Relaxed structures from a DFT study of the reaction Ge (adatom) + Si (top layer) → Ge (top layer) + Si (adatom) (an adatom's exchange into the top layer) on clean Si(001)-2×1, strained by −3.0% in its plane

They can include metastable forms and reference structures, such as a clean host or a free molecule. Learned potentials proposed many of the starting structures, and made any amorphous part.

A slab (GeH32Si112), relaxed in r2SCAN+rVV10 with the first 64 atoms held:
145
Lattice="14.9135 0 0 0 14.9135 0 0 0 22.5" pbc="T T F"
H 1.864 0.753 6
H 5.593 0.753 6
H 9.321 0.753 6
H 13.049 0.753 6
H 1.864 2.975 6
H 5.593 2.975 6
H 9.321 2.975 6
H 13.049 2.975 6
H 1.864 4.482 6
H 5.593 4.482 6
H 9.321 4.482 6
H 13.049 4.482 6
H 1.864 6.704 6
H 5.593 6.704 6
H 9.321 6.704 6
H 13.049 6.704 6
H 1.864 8.21 6
H 5.593 8.21 6
H 9.321 8.21 6
H 13.049 8.21 6
H 1.864 10.432 6
H 5.593 10.432 6
H 9.321 10.432 6
H 13.049 10.432 6
H 1.864 11.938 6
H 5.593 11.938 6
H 9.321 11.938 6
H 13.049 11.938 6
H 1.864 14.16 6
H 5.593 14.16 6
H 9.321 14.16 6
H 13.049 14.16 6
Si 1.864 1.864 6.993
Si 5.593 1.864 6.993
Si 9.321 1.864 6.993
Si 13.049 1.864 6.993
Si 1.864 5.593 6.993
Si 5.593 5.593 6.993
Si 9.321 5.593 6.993
Si 13.049 5.593 6.993
Si 1.864 9.321 6.993
Si 5.593 9.321 6.993
Si 9.321 9.321 6.993
Si 13.049 9.321 6.993
Si 1.864 13.049 6.993
Si 5.593 13.049 6.993
Si 9.321 13.049 6.993
Si 13.049 13.049 6.993
Si 0 1.864 8.38
Si 3.728 1.864 8.38
Si 7.457 1.864 8.38
Si 11.185 1.864 8.38
Si 0 5.593 8.38
Si 3.728 5.593 8.38
Si 7.457 5.593 8.38
Si 11.185 5.593 8.38
Si 0 9.321 8.38
Si 3.728 9.321 8.38
Si 7.457 9.321 8.38
Si 11.185 9.321 8.38
Si 0 13.049 8.38
Si 3.728 13.049 8.38
Si 7.457 13.049 8.38
Si 11.185 13.049 8.38
Si 3.722 11.195 9.747
Si 3.792 0 9.77
Si 14.894 0.001 9.761
Si 3.759 3.735 9.781
Si 7.401 3.73 9.778
Si 11.189 3.73 9.778
Si 14.857 3.728 9.771
Si 3.78 7.447 9.753
Si 7.448 7.458 9.767
Si 11.25 7.455 9.768
Si 14.905 7.453 9.758
Si 7.407 11.186 9.763
Si 11.203 11.188 9.764
Si 14.859 11.186 9.767
Si 7.439 14.908 9.773
Si 11.231 14.907 9.782
Si 1.885 0.003 11.059
Si 1.845 3.741 11.074
Si 9.288 3.74 11.103
Si 9.355 7.427 11.075
Si 1.891 7.455 11.062
Si 1.84 11.177 11.079
Si 9.305 11.161 11.075
Si 9.33 14.886 11.102
Si 13.079 0.004 11.24
Si 13.019 3.72 11.238
Si 5.606 7.429 11.208
Si 13.093 7.437 11.227
Si 5.545 11.229 11.185
Si 13.025 11.187 11.232
Si 5.624 0.016 11.253
Si 5.582 3.759 11.272
Si 1.864 1.866 12.423
Si 9.309 1.852 12.445
Si 1.872 5.607 12.446
Si 1.899 9.307 12.439
Si 9.407 9.297 12.433
Si 1.858 13.055 12.425
Si 9.292 5.602 12.488
Si 5.525 9.343 12.527
Si 9.287 12.995 12.476
Si 13.1 9.31 12.63
Si 5.592 1.881 12.684
Si 13.043 1.861 12.679
Si 5.633 5.625 12.727
Si 13.046 5.579 12.664
Si 5.565 13.054 12.67
Si 13.065 13.053 12.662
Si 7.485 9.346 13.739
Si 3.636 1.759 13.976
Si 11.089 1.751 13.982
Si 0.086 1.971 13.972
Si 7.533 2.017 14.004
Si 0.074 5.472 13.977
Si 3.658 5.729 13.987
Si 11.11 5.711 13.979
Si 11.197 9.119 13.964
Si 3.693 9.22 13.978
Si 0.107 9.413 13.959
Si 0.09 12.922 13.982
Si 7.481 12.949 14.026
Si 3.628 13.193 13.98
Si 11.121 13.171 13.972
Si 7.58 5.644 14.084
Si 2.739 3.749 14.704
Si 10.199 3.741 14.737
Si 0.981 7.438 14.739
Si 10.391 11.126 14.676
Si 2.76 11.191 14.697
Si 0.99 14.907 14.725
Si 8.42 0.027 14.757
Si 8.368 7.593 15.201
Si 8.127 11.059 15.293
Si 3.193 0.018 15.522
Si 0.539 3.722 15.499
Si 8.001 3.782 15.508
Si 10.744 7.441 15.542
Si 0.557 11.161 15.496
Si 10.635 14.909 15.505
Ge 3.256 7.481 15.639
Si 6.876 9.183 16.05
